Relaxed point defects in Bi3SbS6 (P21/m)

Each is one defect in a periodic cell, named by the atoms that it adds and removes. Nearby atoms may have rearranged, and its site needn't be the most stable one. Unless it was free, the lattice is the bulk crystal's, which may come from another functional.

One Bi vacancy (Bi17S36Sb6, charge +1), relaxed in r2SCAN+rVV10:
59
Lattice="-11.7041 0 -0.0161 3.5487 0 -11.1833 0 -11.8898 0" pbc="T T T"
Sb 1.26 -10.845 -10.98
Sb 1.352 -6.914 -11.03
Sb 1.316 -2.886 -11.012
S -3.818 -10.925 -10.502
S -3.8 -6.973 -10.421
S -3.777 -2.975 -10.431
S 2.654 -8.874 -9.94
S 2.673 -4.951 -9.932
S 2.639 -0.991 -9.902
Bi -2.01 -8.922 -9.464
Bi -1.947 -4.973 -9.507
Bi -2.001 -1.016 -9.409
S -0.104 -6.951 -8.955
S -0.099 -10.894 -8.9
S -0.108 -2.989 -8.93
S -6.362 -10.781 -8.159
S -6.312 -6.934 -8.123
S -6.307 -2.942 -8.143
Bi -8.892 -6.927 -7.472
Bi -8.859 -2.946 -7.455
Bi -9.065 -10.894 -7.252
S -2.912 -4.882 -6.866
S -2.959 -8.998 -6.788
S -2.794 -0.813 -6.671
Bi -5.592 -8.953 -6.327
Bi -5.613 -4.894 -6.332
Bi -5.5 -0.833 -6.333
S -8.367 -8.866 -5.689
S -8.419 -4.955 -5.723
S -8.32 -1.02 -5.695
S 0.249 -10.917 -5.566
S 0.252 -6.949 -5.543
S 0.248 -2.985 -5.544
Bi -2.498 -7.056 -4.887
Bi -2.475 -2.822 -4.875
S -5.322 -10.809 -4.444
S -5.238 -7.002 -4.393
S -5.224 -2.824 -4.426
Bi 0.607 -8.981 -3.787
Bi 0.716 -4.978 -3.781
Bi 0.69 -0.974 -3.812
S -1.863 -8.881 -3.094
S -1.828 -4.974 -3.12
S -1.763 -1.083 -3.017
S -8.061 -8.959 -2.286
S -8.036 -4.991 -2.255
S -8.055 -1.012 -2.279
Bi -6.176 -10.913 -1.755
Bi -6.201 -6.968 -1.662
Bi -6.175 -2.974 -1.663
S -10.84 -10.955 -1.272
S -10.821 -6.948 -1.29
S -10.811 -3.048 -1.294
S -4.357 -8.964 -0.756
S -4.375 -4.975 -0.776
S -4.355 -1 -0.721
Sb -9.477 -8.997 -0.222
Sb -9.522 -5.019 -0.216
Sb -9.471 -1.06 -0.227

One Bi vacancy (Bi17S36Sb6, charge +3), loosely relaxed in r2SCAN+rVV10:
59
Lattice="-11.7041 0 -0.0161 3.5487 0 -11.1833 0 -11.8898 0" pbc="T T T"
Sb 1.537 -6.853 -11.14
Sb 1.542 -2.964 -11.145
Sb 1.508 -10.863 -11.02
S -3.874 -2.98 -10.456
S -3.815 -6.922 -10.421
S 2.708 -8.82 -9.977
S 2.783 -4.926 -9.988
S 2.737 -1.027 -9.987
S -3.773 -10.89 -9.931
Bi -1.646 -8.85 -9.569
Bi -2.001 -4.946 -9.63
Bi -1.629 -1.027 -9.568
S 0.011 -6.823 -9.073
S 0.031 -3.046 -9.079
S 0.08 -10.895 -8.925
S -6.455 -7.09 -8.104
S -6.436 -2.808 -8.112
S -4.04 -10.894 -7.76
Bi -9.043 -2.85 -7.475
Bi -9.064 -7.06 -7.439
S -3.122 -9.251 -6.958
S -3.139 -0.657 -6.965
S -2.994 -4.966 -6.826
Bi -5.718 -4.958 -6.519
Bi -6.093 -8.85 -6.024
Bi -6.095 -1.074 -6.006
S -8.651 -8.996 -5.766
S -8.536 -4.952 -5.774
S -8.666 -0.897 -5.81
S 0.208 -2.958 -5.563
S 0.212 -6.956 -5.542
S 0.081 -10.893 -5.41
Bi -2.513 -6.887 -4.864
Bi -2.511 -3.023 -4.859
S -5.323 -6.923 -4.461
S -5.328 -3.002 -4.452
Bi -2.429 -10.904 -4.377
S -5.415 -10.905 -4.054
Bi 1.019 -4.959 -4.003
Bi 0.877 -8.919 -3.788
Bi 0.896 -1.002 -3.84
S -1.902 -4.957 -3.206
S -1.739 -8.813 -2.913
S -1.724 -1.119 -2.93
S -8.138 -4.968 -2.309
S -8.202 -8.956 -2.183
S -8.193 -0.949 -2.234
Bi -6.286 -6.965 -1.672
Bi -6.287 -2.952 -1.682
Bi -6.324 -10.892 -1.648
S -10.991 -10.913 -1.29
S -10.888 -6.953 -1.329
S -10.861 -3.009 -1.318
S -4.498 -4.949 -0.885
S -4.405 -8.942 -0.845
S -4.407 -0.973 -0.848
Sb -9.766 -8.908 -0.184
Sb -9.405 -4.978 -0.175
Sb -9.679 -1.089 -0.199

One Bi vacancy (Bi17S36Sb6, charge -1), loosely relaxed in r2SCAN+rVV10:
59
Lattice="-11.7041 0 -0.0161 3.5487 0 -11.1833 0 -11.8898 0" pbc="T T T"
Sb 1.446 -6.916 -11.093
Sb 1.404 -2.921 -11.089
Sb 1.343 -10.868 -10.949
S -3.803 -6.95 -10.428
S -3.803 -2.967 -10.425
S -4.141 -10.913 -10.019
S 2.675 -8.857 -9.963
S 2.643 -4.933 -9.983
S 2.658 -1.013 -9.97
Bi -1.972 -4.969 -9.533
Bi -1.902 -8.899 -9.411
Bi -1.917 -1.014 -9.397
S -0.08 -6.939 -9.016
S -0.09 -2.981 -9.007
S -0.057 -10.895 -8.876
S -5.678 -10.89 -8.594
S -6.375 -6.999 -8.175
S -6.376 -2.888 -8.171
Bi -8.954 -7.055 -7.363
Bi -8.949 -2.838 -7.383
S -2.885 -4.943 -6.784
S -2.905 -8.916 -6.709
S -2.905 -0.984 -6.703
Bi -5.683 -4.949 -6.404
Bi -5.748 -8.893 -6.342
Bi -5.758 -0.995 -6.328
S -8.427 -4.947 -5.75
S -8.455 -0.947 -5.771
S -8.445 -8.933 -5.736
S 0.218 -10.886 -5.519
S 0.273 -6.919 -5.547
S 0.266 -2.966 -5.541
Bi -2.491 -6.949 -4.823
Bi -2.492 -2.945 -4.82
Bi -2.396 -10.891 -4.686
S -5.261 -6.968 -4.474
S -5.273 -2.929 -4.472
S -5.304 -10.899 -4.178
Bi 0.906 -8.913 -3.884
Bi 0.895 -0.974 -3.878
Bi 0.774 -4.942 -3.795
S -1.654 -8.877 -2.967
S -1.709 -4.953 -2.975
S -1.651 -1.026 -2.96
S -8.112 -4.965 -2.256
S -8.146 -8.943 -2.223
S -8.133 -0.992 -2.247
Bi -6.212 -10.902 -1.769
Bi -6.244 -6.961 -1.671
Bi -6.23 -2.959 -1.67
S -10.89 -10.932 -1.269
S -10.872 -6.944 -1.296
S -10.855 -3.024 -1.295
S -4.446 -8.959 -0.767
S -4.45 -4.961 -0.838
S -4.442 -0.962 -0.754
Sb -9.622 -8.959 -0.18
Sb -9.511 -4.998 -0.194
Sb -9.575 -1.038 -0.192

One Bi vacancy (Bi17S36Sb6, charge -3), loosely relaxed in r2SCAN+rVV10:
59
Lattice="-11.7041 0 -0.0161 3.5487 0 -11.1833 0 -11.8898 0" pbc="T T T"
Sb 1.091 -2.831 -11.058
Sb 1.249 -10.885 -10.973
Sb 1.061 -7.049 -11.048
S -3.891 -10.883 -10.431
S -3.803 -6.982 -10.446
S -3.787 -2.957 -10.442
S 2.583 -8.927 -9.962
S 2.586 -0.96 -9.956
S 2.633 -4.92 -9.743
Bi -2.026 -0.967 -9.566
Bi -2.05 -8.974 -9.548
Bi -1.997 -4.975 -9.526
S -0.15 -10.905 -8.9
S -0.183 -6.959 -8.87
S -0.187 -2.946 -8.894
S -6.464 -10.887 -8.197
S -6.342 -6.94 -8.247
S -6.344 -2.937 -8.242
Bi -8.868 -6.862 -7.643
Bi -8.874 -3.018 -7.63
Bi -8.968 -10.885 -7.375
S -2.871 -8.904 -6.774
S -2.88 -4.951 -6.773
S -2.868 -0.973 -6.79
Bi -5.672 -4.943 -6.408
Bi -5.674 -8.976 -6.31
Bi -5.67 -0.917 -6.313
S -8.44 -4.951 -5.806
S -8.418 -8.896 -5.719
S -8.414 -0.996 -5.716
S 0.333 -10.879 -5.433
S 0.3 -6.925 -5.426
S 0.296 -2.959 -5.449
Bi -2.535 -10.894 -4.801
Bi -2.452 -6.944 -4.812
Bi -2.438 -2.944 -4.831
S -5.224 -10.887 -4.354
S -5.255 -6.921 -4.426
S -5.25 -2.97 -4.428
Bi 0.848 -8.902 -3.697
Bi 0.858 -1 -3.731
Bi 0.74 -4.966 -3.612
S -1.712 -8.912 -2.961
S -1.802 -4.935 -2.967
S -1.701 -0.992 -2.974
S -7.952 -9.012 -2.311
S -7.955 -0.929 -2.295
S -8.044 -4.959 -2.244
Bi -6.245 -7.037 -1.757
Bi -6.234 -2.881 -1.757
S -10.721 -10.946 -1.276
S -10.875 -6.842 -1.327
S -10.845 -3.019 -1.282
S -4.251 -8.829 -0.712
S -4.359 -4.958 -0.739
S -4.252 -1.068 -0.729
Sb -9.271 -0.981 -0.255
Sb -9.192 -9.106 -0.225
Sb -9.617 -4.986 -0.22

One Bi vacancy (Bi17S36Sb6, charge -2, atomic moments summing to 0.7 μB), loosely relaxed in r2SCAN+rVV10:
59
Lattice="-11.7041 0 -0.0161 3.5487 0 -11.1833 0 -11.8898 0" pbc="T T T"
Sb 1.407 -6.921 -11.055
Sb 1.393 -2.918 -11.053
Sb 1.349 -10.865 -10.927
S -3.937 -10.908 -10.372
S -3.807 -6.95 -10.418
S -3.804 -2.959 -10.426
S 2.634 -4.932 -9.974
S 2.664 -8.855 -9.943
S 2.656 -1.004 -9.942
Bi -1.946 -8.922 -9.457
Bi -1.99 -4.958 -9.51
Bi -1.949 -0.991 -9.458
S -0.111 -6.939 -8.998
S -0.111 -2.968 -8.994
S -0.079 -10.894 -8.882
S -5.839 -10.88 -8.364
S -6.402 -6.97 -8.186
S -6.403 -2.918 -8.197
Bi -8.944 -7.066 -7.35
Bi -8.94 -2.843 -7.361
S -2.893 -4.949 -6.779
S -2.892 -8.896 -6.726
S -2.894 -0.998 -6.729
Bi -5.758 -8.957 -6.382
Bi -5.696 -4.943 -6.376
Bi -5.758 -0.929 -6.39
S -8.438 -8.949 -5.73
S -8.429 -4.956 -5.727
S -8.445 -0.961 -5.742
S 0.239 -10.888 -5.527
S 0.277 -6.92 -5.517
S 0.276 -2.977 -5.52
Bi -2.434 -10.894 -4.757
Bi -2.515 -6.946 -4.808
Bi -2.514 -2.948 -4.804
S -5.24 -6.922 -4.416
S -5.24 -2.961 -4.419
S -5.283 -10.9 -4.302
Bi 0.857 -8.927 -3.857
Bi 0.868 -0.976 -3.87
Bi 0.765 -4.952 -3.762
S -1.687 -8.899 -2.968
S -1.722 -4.951 -2.956
S -1.679 -1.01 -2.974
S -8.103 -4.963 -2.254
S -8.121 -0.995 -2.26
S -8.127 -8.937 -2.247
Bi -6.231 -10.901 -1.723
Bi -6.218 -6.945 -1.694
Bi -6.206 -2.969 -1.702
S -10.846 -6.942 -1.279
S -10.837 -3.018 -1.282
S -10.848 -10.927 -1.247
S -4.433 -8.947 -0.78
S -4.442 -4.959 -0.818
S -4.425 -0.967 -0.778
Sb -9.525 -8.98 -0.17
Sb -9.514 -5.001 -0.187
Sb -9.509 -1.029 -0.18

One Sb vacancy (Bi18S36Sb5, charge -3), loosely relaxed in r2SCAN+rVV10:
59
Lattice="-11.7041 0 -0.0161 3.5487 0 -11.1833 0 -11.8898 0" pbc="T T T"
Sb 1.494 -7.004 -10.954
Sb 1.448 -2.891 -10.945
S -3.77 -10.913 -10.405
S -3.9 -6.861 -10.449
S -3.881 -3.097 -10.448
S 2.696 -4.938 -9.975
S 2.877 -8.666 -9.761
S 2.843 -1.239 -9.753
Bi -1.887 -9.013 -9.489
Bi -1.932 -4.976 -9.53
Bi -1.902 -0.922 -9.484
S -0.238 -10.915 -8.927
S -0.053 -6.964 -8.944
S -0.083 -2.984 -8.929
S -6.411 -10.891 -8.292
S -6.324 -6.846 -8.123
S -6.32 -3.045 -8.124
Bi -8.995 -10.9 -7.765
Bi -8.893 -6.953 -7.505
Bi -8.89 -2.95 -7.52
S -2.95 -8.902 -6.78
S -2.922 -4.944 -6.782
S -2.946 -0.982 -6.778
Bi -5.697 -8.929 -6.37
Bi -5.697 -0.965 -6.365
Bi -5.7 -4.946 -6.248
S -8.505 -9.001 -5.851
S -8.505 -0.915 -5.854
S -8.411 -4.962 -5.64
S 0.237 -10.878 -5.487
S 0.301 -6.917 -5.473
S 0.302 -2.962 -5.474
Bi -2.49 -10.886 -4.84
Bi -2.472 -6.926 -4.823
Bi -2.473 -2.964 -4.821
S -5.286 -10.894 -4.418
S -5.213 -7.033 -4.352
S -5.211 -2.865 -4.356
Bi 0.755 -8.911 -3.735
Bi 0.821 -4.936 -3.732
Bi 0.75 -0.978 -3.725
S -1.762 -8.912 -2.989
S -1.742 -4.95 -2.981
S -1.767 -0.98 -2.995
S -8.098 -8.957 -2.275
S -8.122 -4.972 -2.298
S -8.091 -0.983 -2.288
Bi -6.187 -10.912 -1.676
Bi -6.175 -6.991 -1.683
Bi -6.168 -2.946 -1.678
S -10.847 -7.034 -1.31
S -10.858 -2.898 -1.347
S -10.922 -10.917 -1.235
S -4.434 -8.909 -0.807
S -4.408 -4.965 -0.799
S -4.433 -1.027 -0.806
Sb -9.568 -1.015 -0.251
Sb -9.566 -8.946 -0.219
Sb -9.248 -4.997 -0.128

One Sb vacancy (Bi18S36Sb5, charge -5), loosely relaxed in r2SCAN+rVV10:
59
Lattice="-11.7041 0 -0.0161 3.5487 0 -11.1833 0 -11.8898 0" pbc="T T T"
Sb 1.468 -7.029 -10.967
Sb 1.354 -2.953 -10.934
S -3.682 -11.095 -10.384
S -3.797 -7.117 -10.421
S -3.767 -3.255 -10.404
S 2.96 -8.702 -9.886
S 2.696 -5.024 -9.904
S 2.755 -1.277 -9.757
Bi -1.84 -9.158 -9.47
Bi -2.004 -5.201 -9.545
Bi -1.863 -1.052 -9.414
S -0.001 -7.15 -8.932
S -0.062 -3.192 -8.924
S -0.175 -11.067 -8.814
S -6.387 -10.894 -8.316
S -6.289 -6.768 -8.145
S -6.342 -2.955 -8.111
Bi -8.959 -10.817 -7.783
Bi -8.856 -6.89 -7.55
Bi -8.945 -2.886 -7.545
S -2.842 -8.737 -6.766
S -2.985 -4.816 -6.834
S -3.047 -0.681 -6.841
Bi -5.663 -8.835 -6.371
Bi -5.724 -0.858 -6.337
Bi -5.725 -4.867 -6.241
S -8.425 -8.949 -5.886
S -8.552 -0.843 -5.857
S -8.452 -4.952 -5.691
S 0.199 -2.667 -5.652
S 0.232 -6.637 -5.523
S 0.357 -10.63 -5.266
Bi -2.416 -6.743 -4.871
Bi -2.489 -2.754 -4.925
Bi -2.38 -10.696 -4.813
S -5.223 -10.775 -4.406
S -5.258 -6.977 -4.403
S -5.235 -2.797 -4.339
Bi 0.752 -4.741 -3.835
Bi 0.801 -0.837 -3.809
Bi 0.83 -8.586 -3.255
S -1.843 -4.637 -3.116
S -1.74 -0.888 -3.031
S -1.773 -8.716 -2.917
S -8.029 -9.228 -2.328
S -8.078 -5.117 -2.315
S -8.047 -1.184 -2.184
Bi -6.144 -11.069 -1.652
Bi -6.217 -7.205 -1.648
S -11.184 -6.4 -1.618
Bi -6.121 -3.118 -1.636
S -10.78 -3.052 -1.174
S -10.945 -11.437 -1.098
S -4.388 -9.087 -0.794
S -4.383 -5.18 -0.792
S -4.332 -1.211 -0.734
Sb -9.938 -9.275 -0.494
Sb -9.463 -5.068 -0.273
Sb -9.444 -1.245 -0.06

One S vacancy (Bi18S35Sb6, charge +2), loosely relaxed in r2SCAN+rVV10:
59
Lattice="-11.7041 0 -0.0161 3.5487 0 -11.1833 0 -11.8898 0" pbc="T T T"
Sb 1.378 -6.964 -11.116
Sb 1.336 -2.841 -11.09
S -3.865 -10.914 -10.447
S -3.682 -7.167 -10.272
S -3.676 -2.795 -10.256
S 2.6 -8.942 -10.065
S 2.662 -4.945 -9.995
S 2.561 -0.943 -9.991
Bi -1.94 -8.971 -9.562
Bi -1.807 -4.973 -9.451
Bi -1.962 -0.967 -9.541
S -0.062 -6.972 -8.997
S -0.086 -2.969 -8.972
S -6.409 -10.896 -8.25
S -6.37 -6.936 -8.231
S -6.374 -2.971 -8.232
Bi -8.916 -10.901 -7.585
Bi -8.875 -6.917 -7.519
Bi -8.879 -2.973 -7.534
S -2.899 -8.88 -6.723
S -2.898 -1.03 -6.698
S -2.848 -4.964 -6.586
Bi -5.649 -8.923 -6.363
Bi -5.66 -0.983 -6.357
Bi -5.691 -4.955 -6.34
S -8.471 -8.944 -5.798
S -8.455 -4.961 -5.752
S -8.479 -0.972 -5.802
S 0.215 -10.887 -5.592
S 0.212 -6.91 -5.462
S 0.201 -2.988 -5.452
Bi -2.523 -10.897 -4.832
Bi -2.533 -6.914 -4.734
Bi -2.539 -3 -4.712
S -5.289 -10.899 -4.423
S -5.329 -6.934 -4.396
S -5.347 -2.977 -4.394
Bi 0.851 -8.922 -3.879
Bi 0.82 -0.976 -3.867
Bi 0.749 -4.954 -3.698
S -1.75 -4.97 -2.88
S -1.648 -0.914 -2.861
S -1.614 -9.013 -2.822
S -8.127 -8.909 -2.225
S -8.136 -1.032 -2.235
S -8.133 -4.957 -2.012
Bi -6.213 -10.908 -1.72
Bi -6.225 -6.927 -1.708
Bi -6.232 -2.991 -1.702
S -10.733 -10.939 -1.28
S -10.877 -6.933 -1.203
S -10.9 -3.007 -1.233
S -4.417 -8.957 -0.81
S -4.397 -0.972 -0.776
Sb -1.495 -10.837 -0.711
S -4.436 -4.965 -0.743
Sb -9.379 -8.829 -0.068
Sb -9.407 -1.117 -0.095
Sb -9.831 -4.958 -0.024

One S vacancy (Bi18S35Sb6, charge -2), relaxed in r2SCAN+rVV10:
59
Lattice="-11.7041 0 -0.0161 3.5487 0 -11.1833 0 -11.8898 0" pbc="T T T"
Sb 1.21 -11.137 -10.964
Sb 1.32 -7.06 -10.982
Sb 1.285 -3.13 -10.933
S -3.952 -6.84 -10.562
S -3.978 -10.782 -10.522
S -3.905 -3.106 -10.458
S 2.737 -5.002 -10.012
S 2.703 -1.146 -9.965
S 2.745 -8.771 -9.865
Bi -1.934 -4.945 -9.455
Bi -2.032 -9.092 -9.444
S -0.12 -7.02 -8.934
S -0.071 -3.138 -8.874
Bi -0.678 -11.783 -8.731
S -6.403 -10.918 -8.239
S -6.376 -6.921 -8.215
S -6.423 -2.988 -8.2
Bi -8.925 -10.943 -7.553
Bi -8.94 -6.989 -7.6
Bi -8.981 -3.038 -7.461
S -2.991 -8.911 -6.804
S -2.942 -4.952 -6.806
S -3.009 -0.997 -6.835
Bi -5.712 -8.933 -6.372
Bi -5.722 -4.946 -6.365
Bi -5.68 -1.022 -6.34
S -8.521 -8.97 -5.826
S -8.527 -0.986 -5.77
S 0.132 -10.889 -5.676
S -8.465 -4.991 -5.743
S 0.273 -6.91 -5.471
S 0.222 -2.942 -5.5
Bi -2.561 -10.939 -4.882
Bi -2.542 -2.946 -4.889
Bi -2.485 -6.926 -4.825
S -5.328 -10.9 -4.419
S -5.246 -6.959 -4.417
S -5.289 -2.981 -4.386
Bi 0.691 -1.007 -3.807
Bi 0.727 -8.883 -3.75
Bi 0.745 -4.988 -3.643
S -1.776 -8.923 -3.015
S -1.796 -4.95 -2.997
S -1.848 -0.982 -3.015
S -7.98 -8.992 -2.378
S -7.891 -4.837 -2.364
S -8.034 -1.001 -2.31
Bi -6.193 -10.928 -1.658
Bi -6.107 -6.979 -1.729
S -10.7 -6.937 -1.594
Bi -6.185 -2.944 -1.59
S -10.843 -2.863 -1.479
S -10.806 -10.932 -1.272
S -4.364 -8.938 -0.751
S -4.391 -4.979 -0.782
Sb -9.552 -1.074 -0.297
Sb -9.324 -9.066 -0.241
Sb -9.179 -5.029 -0.202
S -4.407 -0.767 -0.087

One S vacancy (Bi18S35Sb6, charge -4), loosely relaxed in r2SCAN+rVV10:
59
Lattice="-11.7041 0 -0.0161 3.5487 0 -11.1833 0 -11.8898 0" pbc="T T T"
Sb 1.758 -10.87 -11.179
Sb 1.084 -2.955 -11.053
Sb 1.395 -6.896 -10.938
S -3.671 -10.981 -10.374
S -3.718 -6.943 -10.406
S -3.715 -3.064 -10.383
S 2.764 -8.864 -9.888
S 2.705 -0.921 -9.864
S 2.709 -5.046 -9.84
Bi -1.877 -9.006 -9.502
Bi -2.005 -5.037 -9.501
Bi -1.872 -0.941 -9.441
S -0.1 -10.909 -8.865
S -0.05 -6.994 -8.899
S -0.017 -3.024 -8.875
S -6.413 -10.859 -8.208
S -6.378 -6.882 -8.181
S -6.448 -2.93 -8.19
Bi -8.958 -10.859 -7.479
Bi -8.919 -6.862 -7.485
Bi -9.018 -2.917 -7.398
S -2.877 -8.82 -6.789
S -2.965 -4.924 -6.828
S -2.946 -0.826 -6.827
Bi -5.662 -8.864 -6.353
Bi -5.7 -0.938 -6.365
Bi -5.675 -4.885 -6.343
S -8.411 -8.886 -5.744
S -8.46 -4.915 -5.705
S -8.443 -0.94 -5.699
S 0.284 -6.785 -5.47
S 0.243 -2.883 -5.547
S 0.381 -10.779 -5.333
Bi -2.414 -10.791 -4.864
Bi -2.407 -2.87 -4.931
Bi -2.422 -6.855 -4.841
S -5.173 -10.856 -4.412
S -5.22 -6.889 -4.428
S -5.234 -2.913 -4.404
Bi 0.742 -4.842 -3.729
Bi 0.922 -8.781 -3.548
Bi 0.747 -0.786 -3.474
S -1.825 -4.794 -3.059
S -1.682 -8.821 -2.96
S -1.841 -0.947 -3.011
S -7.856 -8.95 -2.319
S -8.069 -4.997 -2.294
S -8.052 -1.032 -2.171
Bi -6.201 -10.838 -1.69
Bi -6.221 -7.053 -1.705
Bi -6.187 -3.011 -1.647
S -11.007 -6.687 -1.497
S -10.819 -3.005 -1.173
Sb -10.813 -10.728 -1.147
S -4.36 -8.927 -0.811
S -4.218 -4.904 -0.705
S -4.262 -1.146 -0.735
Sb -9.565 -5.114 -0.277
Sb -9.459 -1.135 -0.057

One S vacancy (Bi18S35Sb6, charge -1, atomic moments summing to 0.6 μB), loosely relaxed in r2SCAN+rVV10:
59
Lattice="-11.7041 0 -0.0161 3.5487 0 -11.1833 0 -11.8898 0" pbc="T T T"
Sb 1.376 -3.056 -10.993
Sb 1.09 -11.115 -10.901
Sb 1.287 -7.034 -10.95
S -3.891 -2.984 -10.493
S -3.73 -10.907 -10.435
S -3.845 -6.797 -10.424
S 2.681 -1.048 -9.956
S 2.684 -4.958 -9.925
S 2.557 -8.886 -9.793
Bi -1.951 -4.873 -9.476
Bi -1.987 -9 -9.399
Bi -1.546 -0.49 -9.426
S -0.077 -2.89 -8.956
S -0.15 -6.886 -8.9
S -6.42 -10.921 -8.24
S -6.416 -6.97 -8.214
S -6.393 -3.042 -8.241
Bi -8.925 -10.979 -7.47
Bi -8.944 -7.024 -7.481
Bi -8.92 -3.067 -7.484
S -2.957 -8.921 -6.755
S -2.916 -4.996 -6.802
S -2.884 -1.033 -6.847
Bi -5.695 -8.958 -6.357
Bi -5.69 -5.01 -6.381
Bi -5.638 -1.034 -6.427
S -8.416 -1.049 -5.753
S -8.477 -9.008 -5.735
S -8.428 -5.005 -5.713
S 0.228 -10.921 -5.575
S 0.308 -3.024 -5.475
S 0.275 -6.918 -5.443
Bi -2.482 -10.966 -4.863
Bi -2.474 -2.996 -4.862
Bi -2.511 -6.958 -4.802
S -5.278 -10.971 -4.455
S -5.272 -6.984 -4.389
S -5.239 -2.997 -4.426
Bi 0.767 -1.007 -3.784
Bi 0.704 -8.91 -3.695
Bi 0.765 -4.976 -3.683
S -1.821 -8.968 -3.01
S -1.752 -4.958 -2.965
S -1.742 -1.033 -3.021
S -8.042 -8.858 -2.27
S -7.971 -4.884 -2.309
S -8.021 -0.92 -2.307
Bi -6.2 -10.835 -1.738
Bi -6.148 -2.936 -1.727
Bi -6.137 -6.912 -1.644
S -10.88 -7.089 -1.382
S -10.845 -10.877 -1.309
S -10.741 -2.862 -1.327
S -4.362 -4.89 -0.778
S -4.29 -0.881 -0.792
S -4.349 -8.889 -0.697
Sb -9.573 -8.878 -0.262
Sb -9.497 -0.932 -0.262
Sb -9.126 -4.786 -0.079

One S vacancy (Bi18S35Sb6, charge -3, atomic moments summing to 0.5 μB), loosely relaxed in r2SCAN+rVV10:
59
Lattice="-11.7041 0 -0.0161 3.5487 0 -11.1833 0 -11.8898 0" pbc="T T T"
Sb 1.097 -2.962 -11.064
Sb 1.419 -10.855 -10.938
Sb 1.405 -6.902 -10.94
S -3.679 -11.009 -10.37
S -3.697 -6.946 -10.353
S -3.678 -3.047 -10.363
S 2.741 -8.873 -9.868
S 2.728 -5.05 -9.85
S 2.709 -0.906 -9.895
Bi -1.947 -8.961 -9.508
Bi -1.957 -5.027 -9.462
Bi -1.932 -1.007 -9.466
S -0.05 -10.91 -8.867
S -0.048 -7.006 -8.902
S 0.001 -3.024 -8.882
S -6.351 -10.835 -8.196
S -6.365 -6.868 -8.161
S -6.399 -2.922 -8.194
Bi -8.88 -10.832 -7.475
Bi -8.907 -6.861 -7.481
Bi -8.96 -2.899 -7.457
S -2.866 -8.81 -6.777
S -2.949 -4.873 -6.792
S -2.91 -0.829 -6.829
Bi -5.641 -0.922 -6.366
Bi -5.636 -8.836 -6.334
Bi -5.672 -4.871 -6.316
S -8.392 -8.876 -5.709
S -8.458 -4.886 -5.723
S -8.413 -0.937 -5.725
S 0.243 -2.893 -5.568
S 0.349 -10.755 -5.455
S 0.27 -6.79 -5.491
Bi -2.399 -2.852 -4.885
Bi -2.428 -10.781 -4.827
Bi -2.446 -6.838 -4.83
S -5.177 -10.845 -4.398
S -5.228 -6.877 -4.387
S -5.223 -2.892 -4.383
Bi 0.897 -8.807 -3.657
Bi 0.753 -4.865 -3.739
Bi 0.848 -0.803 -3.696
S -1.69 -8.82 -2.985
S -1.806 -4.792 -3.048
S -1.702 -0.901 -2.999
S -8.048 -5.004 -2.257
S -7.984 -9.001 -2.175
S -8.036 -1.07 -2.202
Bi -6.237 -10.864 -1.692
Bi -6.289 -7.082 -1.682
Bi -6.171 -3.036 -1.658
S -10.991 -6.7 -1.517
Sb -10.929 -10.798 -1.221
S -10.828 -3.016 -1.223
S -4.36 -8.962 -0.781
S -4.23 -4.928 -0.702
S -4.219 -1.116 -0.733
Sb -9.636 -5.097 -0.268
Sb -9.486 -1.145 -0.121

One interstitial Bi atom (Bi19S36Sb6, charge +1), relaxed in r2SCAN+rVV10:
61
Lattice="-11.7041 0 -0.0161 3.5487 0 -11.1833 0 -11.8898 0" pbc="T T T"
Sb 1.457 -10.804 -10.967
Sb 1.4 -7.012 -10.953
Bi 2.292 -2.976 -10.589
S -3.859 -10.943 -10.438
S -3.83 -6.927 -10.402
S -3.795 -2.978 -10.395
S 2.691 -8.9 -9.888
S 2.869 -5.464 -9.724
S 2.914 -0.477 -9.736
Bi -1.944 -8.916 -9.49
Bi -1.864 -4.891 -9.457
Bi -1.83 -1.054 -9.482
S -0.078 -10.869 -8.933
S -0.111 -6.985 -8.904
S -0.077 -2.977 -8.91
S -6.558 -2.974 -8.244
S -6.396 -10.756 -8.124
S -6.402 -7.052 -8.117
Bi -8.928 -10.844 -7.342
Bi -8.925 -6.998 -7.317
Bi -9.021 -2.98 -7.214
S -2.873 -4.96 -6.782
S -2.889 -1.004 -6.798
S -2.876 -8.882 -6.702
Bi -5.682 -4.943 -6.426
Bi -5.689 -0.994 -6.433
Bi -5.684 -8.909 -6.248
S -8.376 -4.984 -5.617
S -8.386 -0.973 -5.633
S -8.373 -8.929 -5.513
S 0.317 -10.898 -5.41
S 0.305 -6.898 -5.381
S 0.316 -2.957 -5.373
Bi -2.554 -2.957 -5.075
Bi -2.502 -10.848 -4.808
Bi -2.514 -6.966 -4.771
S -5.321 -2.959 -4.554
S -5.207 -11.014 -4.373
S -5.224 -6.81 -4.353
Bi 0.79 -8.9 -3.676
Bi 0.864 -0.953 -3.674
Bi 0.88 -4.948 -3.64
S -1.79 -8.938 -2.961
S -1.65 -0.898 -2.909
S -1.62 -5.07 -2.832
S -8.081 -8.908 -2.224
S -8.127 -4.977 -2.196
S -8.128 -0.979 -2.211
Sb -2.905 -3.001 -1.863
Bi -6.205 -10.878 -1.725
Bi -6.207 -6.957 -1.698
Bi -6.369 -2.969 -1.682
S -10.766 -10.866 -1.218
S -10.786 -6.979 -1.248
S -10.772 -3.018 -1.149
S -4.453 -8.921 -0.767
S -4.427 -4.958 -0.772
S -4.453 -0.983 -0.804
Sb -9.4 -8.917 -0.103
Sb -9.425 -5.101 -0.054
Sb -9.375 -0.834 -0.037
